Relaxed crystal structures

Sr3Tl5 (Cmcm), relaxed in r2SCAN:
{"group": "Cmcm", "cell": {"a": 10.664, "b": 8.725, "c": 11.126}, "sites": [["Sr", "4c", 0, 0.1111, 0.25], ["Sr", "8e", 0.2919, 0, 0], ["Tl", "4c", 0, 0.4974, 0.25], ["Tl", "8f", 0, 0.1945, 0.5456], ["Tl", "8g", 0.2029, 0.7722, 0.25]]}

SrTl4 (I4/m), relaxed in r2SCAN:
{"group": "I4/m", "cell": {"a": 7.899, "c": 4.889}, "sites": [["Sr", "2a", 0, 0, 0], ["Tl", "8h", 0.1921, 0.4134, 0]]}

SrTl3 (I4/mmm), relaxed in r2SCAN:
{"group": "I4/mmm", "cell": {"a": 4.984, "c": 9.844}, "sites": [["Sr", "2a", 0, 0, 0], ["Tl", "2b", 0, 0, 0.5], ["Tl", "4d", 0, 0.5, 0.25]]}

SrTl3 (Pm-3m), relaxed in PBEsol:
{"group": "Pm-3m", "cell": {"a": 4.877}, "sites": [["Sr", "1a", 0, 0, 0], ["Tl", "3c", 0, 0.5, 0.5]]}

SrTl3 (P63/mmc), relaxed in r2SCAN:
{"group": "P6_3/mmc", "cell": {"a": 7.146, "c": 5.478}, "sites": [["Sr", "2c", "1/3", "2/3", 0.25], ["Tl", "6h", 0.8417, 0.6834, 0.25]]}

Sr3Tl13 (Im-3m), relaxed in PBEsol:
{"group": "Im-3m", "cell": {"a": 9.745}, "sites": [["Sr", "6b", 0, 0.5, 0.5], ["Tl", "2a", 0, 0, 0], ["Tl", "24h", 0, 0.2472, 0.2472]]}

SrTl3 (Fm-3m), relaxed in PBEsol:
{"group": "Fm-3m", "cell": {"a": 7.777}, "sites": [["Sr", "4a", 0, 0, 0], ["Tl", "4b", 0.5, 0.5, 0.5], ["Tl", "8c", 0.25, 0.25, 0.25]]}

SrTl7 (Fm-3m), relaxed in PBEsol:
{"group": "Fm-3m", "cell": {"a": 9.728}, "sites": [["Sr", "4a", 0, 0, 0], ["Tl", "4b", 0.5, 0.5, 0.5], ["Tl", "24d", 0, 0.25, 0.25]]}

SrTl5 (P-62m), relaxed in r2SCAN:
{"group": "P-62m", "cell": {"a": 6.259, "c": 5.451}, "sites": [["Sr", "1a", 0, 0, 0], ["Tl", "2c", "1/3", "2/3", 0], ["Tl", "3g", 0.354, 0, 0.5]]}

SrTl5 (Cmmm), relaxed in PBEsol:
{"group": "Cmmm", "cell": {"a": 4.973, "b": 13.941, "c": 4.988}, "sites": [["Sr", "2a", 0, 0, 0], ["Tl", "2c", 0.5, 0, 0.5], ["Tl", "4i", 0, 0.3247, 0], ["Tl", "4j", 0, 0.173, 0.5]]}

Sr5Tl3 (I4/mcm), relaxed in r2SCAN:
{"group": "I4/mcm", "cell": {"a": 8.792, "c": 16.289}, "sites": [["Sr", "4c", 0, 0, 0], ["Sr", "16l", 0.1744, 0.6744, 0.1445], ["Tl", "4a", 0, 0, 0.25], ["Tl", "8h", 0.3805, 0.8805, 0]]}
